Relaxed structures: In2ZrCl6

In In2ZrCl6 at 3 GPa, every Cl atom was replaced by F, Br or I. Each began in the structure of In2ZrCl6, and the atoms and the lattice relaxed at 3 GPa within its symmetry.

In2ZrF6 (P-31m), at 3 GPa, relaxed in r2SCAN+rVV10 (VASP):
{"group": "P-31m", "cell": {"a": 6.588, "c": 4.041}, "sites": [["F", "6k", 0, 0.2644, 0.254], ["In", "2c", "1/3", "2/3", 0], ["Zr", "1a", 0, 0, 0]]}

In2ZrF6 (P-31m), at 3 GPa, relaxed in rev-vdW-DF2 (VASP):
{"group": "P-31m", "cell": {"a": 6.625, "c": 4.15}, "sites": [["F", "6k", 0, 0.2627, 0.2518], ["In", "2c", "1/3", "2/3", 0], ["Zr", "1a", 0, 0, 0]]}

In2ZrBr6 (P-31m), at 3 GPa, relaxed in r2SCAN+rVV10 (VASP):
{"group": "P-31m", "cell": {"a": 7.447, "c": 5.72}, "sites": [["Br", "6k", 0, 0.289, 0.2633], ["In", "2c", "1/3", "2/3", 0], ["Zr", "1a", 0, 0, 0]]}

In2ZrBr6 (P-31m), at 3 GPa, relaxed in rev-vdW-DF2 (VASP):
{"group": "P-31m", "cell": {"a": 7.456, "c": 5.708}, "sites": [["Br", "6k", 0, 0.2886, 0.2658], ["In", "2c", "1/3", "2/3", 0], ["Zr", "1a", 0, 0, 0]]}

In2ZrI6 (P-31m), at 3 GPa, relaxed in r2SCAN+rVV10 (VASP):
{"group": "P-31m", "cell": {"a": 7.701, "c": 6.277}, "sites": [["I", "6k", 0, 0.301, 0.2657], ["In", "2c", "1/3", "2/3", 0], ["Zr", "1a", 0, 0, 0]]}

In2ZrI6 (P-31m), at 3 GPa, relaxed in rev-vdW-DF2 (VASP):
{"group": "P-31m", "cell": {"a": 7.709, "c": 6.236}, "sites": [["I", "6k", 0, 0.2999, 0.2691], ["In", "2c", "1/3", "2/3", 0], ["Zr", "1a", 0, 0, 0]]}
